Relaxed structures: Pm-3m PrHg(110) on Im-3m Mo(110)

2 cells of PrHg(110) on 6 of Mo(110), with [1-10] along [1-1-1]; the film is strained by +0.8% and +0.8% in the plane and −0.7% along its normal. The learned potential PET-MAD placed the film on the substrate, for up to three pairs of terminations. DFT then relaxed up to 6 Å on each side of the interface, with the rest of the substrate held and the rest of the film rigid, and the same atoms of each slab alone.

The interface (10 Hg, 36 Mo and 10 Pr atoms), relaxed in r2SCAN+rVV10:
56
Lattice="-5.4539 0 0 0 -7.713 0 0 0 38.4" pbc="T T F"
Mo -4.546 -6.425 6.891
Mo -1.819 -6.425 6.891
Mo -2.728 -3.854 6.891
Mo -0.001 -3.854 6.891
Mo -3.637 -1.283 6.891
Mo -0.91 -1.283 6.891
Mo -3.636 -5.142 9.011
Mo -0.909 -5.142 9.011
Mo -4.545 -2.571 9.011
Mo -1.818 -2.571 9.011
Mo -2.727 0 9.011
Mo 0 0 9.011
Mo -4.545 -6.428 11.237
Mo -1.818 -6.428 11.237
Mo -2.727 -3.857 11.237
Mo 0 -3.857 11.237
Mo -3.636 -1.286 11.237
Mo -0.909 -1.286 11.237
Mo -3.636 -5.142 13.455
Mo -0.91 -5.143 13.459
Mo -4.544 -2.571 13.463
Mo -1.816 -2.568 13.456
Mo -2.728 0 13.463
Mo -0.002 -0.002 13.456
Mo -4.559 -6.433 15.679
Mo -1.802 -6.442 15.687
Mo -2.713 -3.852 15.679
Mo -0.015 -3.841 15.688
Mo -3.636 -1.285 15.676
Mo -0.909 -1.285 15.687
Mo -3.633 -5.139 17.731
Mo -5.389 -7.708 17.875
Mo -2.689 -7.686 17.892
Mo -0.909 -5.144 17.944
Mo -4.587 -2.602 17.886
Mo -1.879 -2.572 17.874
Hg -1.004 -7.047 20.425
Hg -0.826 -3.295 20.422
Pr -3.648 -5.186 20.52
Pr -3.642 -1.318 20.498
Pr -0.871 -5.164 23.108
Pr -0.87 -1.307 23.089
Hg -3.581 -7.102 23.285
Hg -3.603 -3.236 23.281
Hg -0.874 -7.099 25.877
Pr -3.6 -5.171 25.877
Hg -0.874 -3.242 25.877
Pr -3.6 -1.314 25.877
Pr -0.875 -5.175 28.581
Pr -0.875 -1.318 28.581
Hg -3.598 -7.093 28.775
Hg -3.598 -3.237 28.775
Hg -0.878 -7.095 31.292
Hg -0.878 -3.239 31.292
Pr -3.603 -5.167 31.432
Pr -3.603 -1.311 31.432

The strained slab of Pm-3m PrHg(110) alone (10 Hg and 10 Pr atoms), relaxed in r2SCAN+rVV10:
20
Lattice="-5.4539 0 0 0 -7.713 0 0 0 25.6" pbc="T T F"
Hg -0.851 -7.099 7.521
Pr -3.578 -5.171 7.495
Hg -0.851 -3.243 7.522
Pr -3.579 -1.315 7.495
Hg -3.575 -7.099 10.041
Hg -3.575 -3.242 10.042
Pr -0.85 -5.172 10.119
Pr -0.85 -1.315 10.119
Hg -0.855 -7.098 12.792
Pr -3.582 -5.17 12.792
Hg -0.855 -3.242 12.792
Pr -3.582 -1.314 12.792
Pr -0.857 -5.174 15.497
Pr -0.857 -1.318 15.497
Hg -3.58 -7.093 15.691
Hg -3.58 -3.236 15.691
Hg -0.86 -7.095 18.208
Hg -0.86 -3.238 18.208
Pr -3.585 -5.167 18.348
Pr -3.585 -1.31 18.348
